Relaxed crystal structures

TaNbPd (P4/nmm), relaxed in r2SCAN:
{"group": "P4/nmm", "origin": 2, "cell": {"a": 3.294, "c": 9.355}, "sites": [["Ta", "2c", 0.25, 0.25, 0.2335], ["Nb", "2c", 0.25, 0.25, 0.5844], ["Pd", "2c", 0.25, 0.25, 0.9148]]}

TaOsB (Pmma), relaxed in r2SCAN:
{"group": "Pmma", "cell": {"a": 10.944, "b": 3.158, "c": 6.382}, "sites": [["Ta", "2e", 0.25, 0, 0.1469], ["Ta", "4i", 0.0433, 0, 0.782], ["Os", "2f", 0.25, 0.5, 0.8013], ["Os", "4j", 0.1241, 0.5, 0.4282], ["B", "2e", 0.25, 0, 0.5522], ["B", "4j", 0.0845, 0.5, 0.0515]]}

TaOsIr (Ama2), relaxed in r2SCAN:
{"group": "Ama2", "cell": {"a": 4.489, "b": 4.837, "c": 8.484}, "sites": [["Ta", "4b", 0.25, 0.3047, 0], ["Os", "4b", 0.25, 0.3329, 0.3318], ["Ir", "4b", 0.25, 0.3304, 0.6737]]}

TaOsIr (Imm2), relaxed in r2SCAN:
{"group": "Imm2", "cell": {"a": 2.774, "b": 3.896, "c": 8.511}, "sites": [["Ta", "2a", 0, 0, 0], ["Os", "2a", 0, 0, 0.3303], ["Ir", "2a", 0, 0, 0.6729]]}

TaReOs (I4mm), relaxed in r2SCAN:
{"group": "I4mm", "cell": {"a": 3.16, "c": 9.43}, "sites": [["Ta", "2a", 0, 0, 0], ["Re", "2a", 0, 0, 0.3419], ["Os", "2a", 0, 0, 0.6626]]}

TaWRe (I4mm), relaxed in r2SCAN:
{"group": "I4mm", "cell": {"a": 3.176, "c": 9.589}, "sites": [["Ta", "2a", 0, 0, 0], ["Re", "2a", 0, 0, 0.3322], ["W", "2a", 0, 0, 0.6713]]}

TaIrB (Pnma), relaxed in r2SCAN:
{"group": "Pnma", "cell": {"a": 6.034, "b": 3.557, "c": 6.976}, "sites": [["Ta", "4c", 0.0221, 0.25, 0.6778], ["Ir", "4c", 0.1553, 0.25, 0.0619], ["B", "4c", 0.7705, 0.25, 0.1282]]}

TaReB (Pmma), relaxed in revTPSS:
{"group": "Pmma", "cell": {"a": 10.995, "b": 3.132, "c": 6.43}, "sites": [["Ta", "2e", 0.25, 0, 0.1502], ["Ta", "4i", 0.0461, 0, 0.7768], ["Re", "2f", 0.25, 0.5, 0.8052], ["Re", "4j", 0.1215, 0.5, 0.4279], ["B", "2e", 0.25, 0, 0.551], ["B", "4j", 0.0891, 0.5, 0.0568]]}

TaReB (P-62m), relaxed in r2SCAN:
{"group": "P-62m", "cell": {"a": 6.452, "c": 3.128}, "sites": [["Ta", "3g", 0.5911, 0, 0.5], ["Re", "3f", 0.2516, 0, 0], ["B", "2c", "1/3", "2/3", 0], ["B", "1b", 0, 0, 0.5]]}

TaReB (Cmcm), relaxed in r2SCAN:
{"group": "Cmcm", "cell": {"a": 3.223, "b": 14.705, "c": 3.136}, "sites": [["Ta", "4c", 0, 0.4135, 0.25], ["Re", "4c", 0, 0.1984, 0.25], ["B", "4c", 0, 0.0352, 0.25]]}
